Relaxed structures: Fm-3m Ir(111) on P3121 GeO2(10-11)

5 cells of Ir(111) on 1 of GeO2(10-11), with [1-21] along [1-210]; the film is strained by +5.0% and +4.5% in the plane and −2.1% along its normal. The learned potential PET-MAD placed the film on the substrate, for up to three pairs of terminations. DFT then relaxed up to 6 Å on each side of the interface, with the rest of the substrate held and the rest of the film rigid, and the same atoms of each slab alone.

The strained slab of Fm-3m Ir(111) alone (Ir30), relaxed in r2SCAN+rVV10:
30
Lattice="4.9275 0 0 -2.4637 7.081 0 0 0 24" pbc="T T F"
Ir 1.87 0.395 6.688
Ir -0.594 1.811 6.688
Ir 1.87 3.227 6.688
Ir -0.594 4.644 6.688
Ir 1.87 6.06 6.688
Ir 0.218 0.384 8.776
Ir 2.681 1.8 8.776
Ir 0.218 3.217 8.776
Ir 2.682 4.633 8.776
Ir 0.218 6.049 8.776
Ir 3.509 0.38 10.922
Ir 1.045 1.796 10.922
Ir 3.509 3.212 10.922
Ir 1.045 4.628 10.922
Ir -1.418 6.045 10.922
Ir 1.852 0.377 13.097
Ir -0.611 1.793 13.097
Ir 1.852 3.21 13.097
Ir -0.611 4.626 13.097
Ir 1.852 6.042 13.097
Ir 0.21 0.377 15.26
Ir 2.674 1.794 15.26
Ir 0.21 3.21 15.26
Ir 2.674 4.626 15.26
Ir 0.21 6.042 15.26
Ir 3.5 0.376 17.351
Ir 1.036 1.792 17.351
Ir 3.5 3.208 17.351
Ir 1.036 4.624 17.351
Ir -1.428 6.041 17.351
